Relaxed structures: Fm-3m LaN(100) on I-43d Bi4Ge3O12(100)

8 cells of LaN(100) on 1 of Bi4Ge3O12(100), with [010] along [001]; the film is strained by −1.1% and −1.1% in the plane and +1.0% along its normal. The learned potential PET-MAD placed the film on the substrate, for up to three pairs of terminations. DFT then relaxed up to 6 Å on each side of the interface, with the rest of the substrate held and the rest of the film rigid, and the same atoms of each slab alone.

The interface (28 Bi, 21 Ge, 72 La, 72 N and 84 O atoms), relaxed in r2SCAN+rVV10:
277
Lattice="10.468 0 0 0 10.468 0 0 0 56" pbc="T T F"
O 9.669 2.538 6.662
Ge 9.348 2.388 8.252
O 3.256 8.94 8.808
O 8.295 1.269 9.047
O 1.528 1.192 9.247
Bi 6.042 0.765 9.303
Bi 9.123 9.409 9.287
O 5.936 2.961 9.629
O 10.043 3.359 9.553
O 7.115 9.294 9.721
Ge 2.521 10.261 9.682
O 9.264 7.376 9.938
O 4.109 5.184 10.017
Bi 1.587 3.169 10.224
O 1.283 5.752 10.28
Bi 3.125 7.117 10.293
O 3.936 0.549 10.5
O 1.407 9.272 10.646
Ge 5.176 4.006 10.763
Ge 10.341 6.527 10.984
O 9.271 10.016 11.329
O 6.51 0.928 11.418
O 6.502 4.785 11.685
Bi 8.541 3.481 11.784
O 9.123 5.561 11.824
Bi 7.015 6.954 11.795
O 4.261 3.139 12.044
O 0.398 3.256 12.136
O 4.772 7.237 12.137
Ge 7.817 0.037 12.196
O 0.577 7.413 12.353
Bi 4.319 0.967 12.588
O 2.165 1.359 12.663
Bi 0.817 9.573 12.675
O 2.978 9.214 12.918
O 7.204 9.113 13.075
O 8.497 1.341 13.166
Ge 1.306 2.617 13.524
Ge 3.906 7.881 13.536
O 8.594 3.926 13.923
O 7.108 6.542 13.923
O 2.214 3.925 14.263
O 3.02 6.543 14.263
Bi 4.357 4.357 14.398
Bi 0.877 6.111 14.398
O 0.403 1.874 14.829
O 4.491 2.214 14.829
Ge 7.851 5.234 14.829
O 0.743 8.254 14.829
O 4.831 8.594 14.829
Bi 8.728 1.74 15.26
Bi 6.974 8.728 15.26
O 6.542 0.403 15.395
O 9.16 10.065 15.395
O 6.543 4.491 15.735
O 9.159 5.976 15.735
Ge 5.234 1.308 16.137
Ge 0 9.159 16.137
O 3.925 4.491 16.54
O 1.309 5.976 16.54
O 3.926 0.403 16.88
O 1.308 10.065 16.88
Bi 1.74 1.74 17.015
Bi 3.494 8.728 17.015
O 10.065 1.874 17.446
O 5.976 2.214 17.446
Ge 2.617 5.234 17.446
O 9.725 8.254 17.446
O 5.637 8.594 17.446
Bi 6.111 4.357 17.877
Bi 9.591 6.111 17.877
O 8.254 3.925 18.012
O 7.448 6.543 18.012
O 1.874 3.926 18.352
O 3.36 6.542 18.352
Ge 9.159 2.617 18.754
Ge 6.543 7.851 18.754
O 1.874 1.308 19.157
O 3.36 9.16 19.157
O 8.254 1.309 19.497
O 7.448 9.159 19.497
Bi 6.111 0.877 19.632
Bi 9.591 9.591 19.632
Ge 2.617 0 20.063
O 5.976 3.02 20.063
O 10.065 3.36 20.063
O 5.637 7.108 20.063
O 9.725 7.448 20.063
Bi 1.74 3.494 20.494
Bi 3.494 6.974 20.494
O 3.926 4.831 20.629
O 1.308 5.637 20.629
O 3.92 0.748 20.978
O 1.283 9.791 20.954
Ge 5.275 3.929 21.339
Ge 10.443 6.556 21.373
O 9.037 9.508 21.704
O 6.53 0.849 21.757
O 6.395 4.899 22.233
O 9.281 5.656 22.316
Bi 6.92 7.131 22.411
Bi 8.761 3.371 22.497
O 4.515 2.941 22.607
Ge 7.852 10.446 22.588
O 0.7 7.477 22.75
O 3.078 9.248 22.945
Bi 4.437 0.807 23.043
O 4.756 7.141 23.016
O 0.396 3.467 23.233
Bi 0.95 9.886 23.175
O 8.854 1.203 23.325
O 2.224 1.364 23.352
O 6.877 9.275 23.46
Bi 3.965 4.858 23.919
Ge 3.662 8.067 24.112
Ge 1.403 2.563 24.396
O 7.987 3.725 24.435
Bi 0.532 6.093 24.433
O 7.279 6.588 24.397
O 2.674 6.666 24.639
O 2.54 3.725 25.123
Ge 7.098 5.034 25.178
O 1.754 9.315 25.235
O 5.34 4.722 25.477
O 4.506 8.739 25.485
O 0.627 1.747 25.703
O 6.582 0.6 25.897
Bi 6.661 8.968 25.92
Bi 8.69 1.444 25.955
O 0.048 7.296 26.047
O 9.349 9.782 25.969
Ge 0.461 9.034 26.386
O 7.783 5.256 26.727
La 3.61 4.03 27.936
La 3.552 8.923 27.855
N 0.884 9.217 28.133
La 5.945 1.395 28.231
La 1.073 1.509 28.175
N 8.698 1.503 28.201
N 6.05 9.052 28.196
N 3.468 1.575 28.428
La 8.769 3.966 28.436
La 0.812 6.431 28.397
La 6.286 6.412 28.365
N 3.402 6.663 28.433
N 0.791 3.995 28.546
N 5.848 3.849 28.607
La 8.695 9.194 28.607
N 8.718 6.905 28.795
N 6.148 1.198 30.83
N 0.897 1.27 30.825
La 3.496 1.343 30.9
N 8.71 3.923 30.939
La 3.504 6.534 30.922
N 6.133 6.518 30.868
N 0.916 6.584 30.91
La 6.015 9.172 30.949
La 8.735 1.346 30.991
La 0.97 3.908 30.989
La 6.038 3.917 30.993
La 0.956 9.188 30.962
N 8.798 9.287 31.018
La 8.748 6.529 31.088
N 3.511 9.207 31.075
N 3.469 3.976 31.165
La 0.881 1.33 33.663
N 3.498 1.33 33.663
La 6.115 1.33 33.663
N 8.732 1.33 33.663
N 0.881 3.947 33.663
La 3.498 3.947 33.663
N 6.115 3.947 33.663
La 8.732 3.947 33.663
La 0.881 6.564 33.663
N 3.498 6.564 33.663
La 6.115 6.564 33.663
N 8.732 6.564 33.663
N 0.881 9.181 33.663
La 3.498 9.181 33.663
N 6.115 9.181 33.663
La 8.732 9.181 33.663
N 0.881 1.33 36.334
La 3.498 1.33 36.334
N 6.115 1.33 36.334
La 8.732 1.33 36.334
La 0.881 3.947 36.334
N 3.498 3.947 36.334
La 6.115 3.947 36.334
N 8.732 3.947 36.334
N 0.881 6.564 36.334
La 3.498 6.564 36.334
N 6.115 6.564 36.334
La 8.732 6.564 36.334
La 0.881 9.181 36.334
N 3.498 9.181 36.334
La 6.115 9.181 36.334
N 8.732 9.181 36.334
La 0.881 1.33 39.004
N 3.498 1.33 39.004
La 6.115 1.33 39.004
N 8.732 1.33 39.004
N 0.881 3.947 39.004
La 3.498 3.947 39.004
N 6.115 3.947 39.004
La 8.732 3.947 39.004
La 0.881 6.564 39.004
N 3.498 6.564 39.004
La 6.115 6.564 39.004
N 8.732 6.564 39.004
N 0.881 9.181 39.004
La 3.498 9.181 39.004
N 6.115 9.181 39.004
La 8.732 9.181 39.004
N 0.881 1.33 41.675
La 3.498 1.33 41.675
N 6.115 1.33 41.675
La 8.732 1.33 41.675
La 0.881 3.947 41.675
N 3.498 3.947 41.675
La 6.115 3.947 41.675
N 8.732 3.947 41.675
N 0.881 6.564 41.675
La 3.498 6.564 41.675
N 6.115 6.564 41.675
La 8.732 6.564 41.675
La 0.881 9.181 41.675
N 3.498 9.181 41.675
La 6.115 9.181 41.675
N 8.732 9.181 41.675
La 0.881 1.33 44.345
N 3.498 1.33 44.345
La 6.115 1.33 44.345
N 8.732 1.33 44.345
N 0.881 3.947 44.345
La 3.498 3.947 44.345
N 6.115 3.947 44.345
La 8.732 3.947 44.345
La 0.881 6.564 44.345
N 3.498 6.564 44.345
La 6.115 6.564 44.345
N 8.732 6.564 44.345
N 0.881 9.181 44.345
La 3.498 9.181 44.345
N 6.115 9.181 44.345
La 8.732 9.181 44.345
N 0.88 1.334 47.036
La 3.499 1.329 46.953
N 6.114 1.334 47.036
La 8.733 1.329 46.953
La 0.882 3.946 46.953
La 6.116 3.946 46.953
N 3.497 3.951 47.036
N 8.731 3.951 47.036
N 0.88 6.568 47.036
La 3.499 6.563 46.953
N 6.114 6.568 47.036
La 8.733 6.563 46.953
La 0.882 9.18 46.953
N 3.497 9.185 47.036
La 6.116 9.18 46.953
N 8.731 9.185 47.036
N 3.502 1.326 49.403
N 8.736 1.326 49.403
N 0.885 3.943 49.403
N 6.119 3.943 49.403
N 3.502 6.56 49.403
N 8.736 6.56 49.403
N 0.885 9.177 49.403
N 6.119 9.177 49.403
La 0.882 1.33 49.504
La 6.116 1.33 49.504
La 3.499 3.947 49.504
La 8.733 3.947 49.504
La 0.882 6.564 49.504
La 6.116 6.564 49.504
La 3.499 9.181 49.504
La 8.733 9.181 49.504

The strained slab of Fm-3m LaN(100) alone (72 La and 72 N atoms), relaxed in r2SCAN+rVV10:
144
Lattice="10.468 0 0 0 10.468 0 0 0 34.56" pbc="T T F"
La 0.868 1.313 6.65
La 6.102 1.313 6.65
La 3.487 3.931 6.65
La 8.721 3.928 6.649
La 0.867 6.547 6.649
La 6.101 6.547 6.65
La 3.483 9.165 6.649
La 8.717 9.162 6.649
N 3.492 1.323 6.815
N 8.726 1.329 6.815
N 0.87 3.943 6.815
N 6.104 3.942 6.815
N 3.494 6.557 6.815
N 8.728 6.563 6.815
N 0.878 9.177 6.815
N 6.112 9.176 6.815
N 0.87 1.318 9.124
N 6.104 1.318 9.124
N 3.487 3.935 9.124
N 8.721 3.935 9.124
N 0.87 6.552 9.124
N 6.104 6.552 9.124
N 3.486 9.169 9.124
N 8.72 9.168 9.124
La 3.486 1.314 9.228
La 8.72 1.314 9.228
La 0.869 3.931 9.228
La 6.103 3.931 9.228
La 3.486 6.548 9.228
La 8.72 6.548 9.228
La 0.869 9.165 9.228
La 6.103 9.165 9.228
La 0.869 1.316 11.94
N 3.486 1.316 11.94
La 6.103 1.316 11.94
N 8.72 1.316 11.94
N 0.869 3.933 11.94
La 3.486 3.933 11.94
N 6.103 3.933 11.94
La 8.72 3.933 11.94
La 0.869 6.55 11.94
N 3.486 6.55 11.94
La 6.103 6.55 11.94
N 8.72 6.55 11.94
N 0.869 9.167 11.94
La 3.486 9.167 11.94
N 6.103 9.167 11.94
La 8.72 9.167 11.94
N 0.869 1.316 14.611
La 3.486 1.316 14.611
N 6.103 1.316 14.611
La 8.72 1.316 14.611
La 0.869 3.933 14.611
N 3.486 3.933 14.611
La 6.103 3.933 14.611
N 8.72 3.933 14.611
N 0.869 6.55 14.611
La 3.486 6.55 14.611
N 6.103 6.55 14.611
La 8.72 6.55 14.611
La 0.869 9.167 14.611
N 3.486 9.167 14.611
La 6.103 9.167 14.611
N 8.72 9.167 14.611
La 0.869 1.316 17.281
N 3.486 1.316 17.281
La 6.103 1.316 17.281
N 8.72 1.316 17.281
N 0.869 3.933 17.281
La 3.486 3.933 17.281
N 6.103 3.933 17.281
La 8.72 3.933 17.281
La 0.869 6.55 17.281
N 3.486 6.55 17.281
La 6.103 6.55 17.281
N 8.72 6.55 17.281
N 0.869 9.167 17.281
La 3.486 9.167 17.281
N 6.103 9.167 17.281
La 8.72 9.167 17.281
N 0.869 1.316 19.952
La 3.486 1.316 19.952
N 6.103 1.316 19.952
La 8.72 1.316 19.952
La 0.869 3.933 19.952
N 3.486 3.933 19.952
La 6.103 3.933 19.952
N 8.72 3.933 19.952
N 0.869 6.55 19.952
La 3.486 6.55 19.952
N 6.103 6.55 19.952
La 8.72 6.55 19.952
La 0.869 9.167 19.952
N 3.486 9.167 19.952
La 6.103 9.167 19.952
N 8.72 9.167 19.952
La 0.869 1.316 22.623
N 3.486 1.316 22.623
La 6.103 1.316 22.623
N 8.72 1.316 22.623
N 0.869 3.933 22.623
La 3.486 3.933 22.623
N 6.103 3.933 22.623
La 8.72 3.933 22.623
La 0.869 6.55 22.623
N 3.486 6.55 22.623
La 6.103 6.55 22.623
N 8.72 6.55 22.623
N 0.869 9.167 22.623
La 3.486 9.167 22.623
N 6.103 9.167 22.623
La 8.72 9.167 22.623
La 3.487 1.315 25.23
La 8.722 1.315 25.23
La 0.871 3.932 25.23
La 6.104 3.932 25.23
La 3.487 6.549 25.23
La 8.722 6.549 25.23
La 0.871 9.166 25.23
La 6.104 9.166 25.23
N 0.869 1.32 25.313
N 6.103 1.32 25.313
N 3.486 3.937 25.313
N 8.72 3.937 25.313
N 0.869 6.554 25.313
N 6.103 6.554 25.313
N 3.486 9.171 25.313
N 8.72 9.171 25.313
N 3.49 1.312 27.68
N 8.724 1.312 27.68
N 0.873 3.929 27.68
N 6.107 3.929 27.68
N 3.49 6.546 27.68
N 8.724 6.546 27.68
N 0.873 9.163 27.68
N 6.107 9.163 27.68
La 0.871 1.316 27.781
La 6.105 1.316 27.781
La 3.488 3.933 27.781
La 8.722 3.933 27.781
La 0.871 6.55 27.781
La 6.105 6.55 27.781
La 3.488 9.167 27.781
La 8.722 9.167 27.781
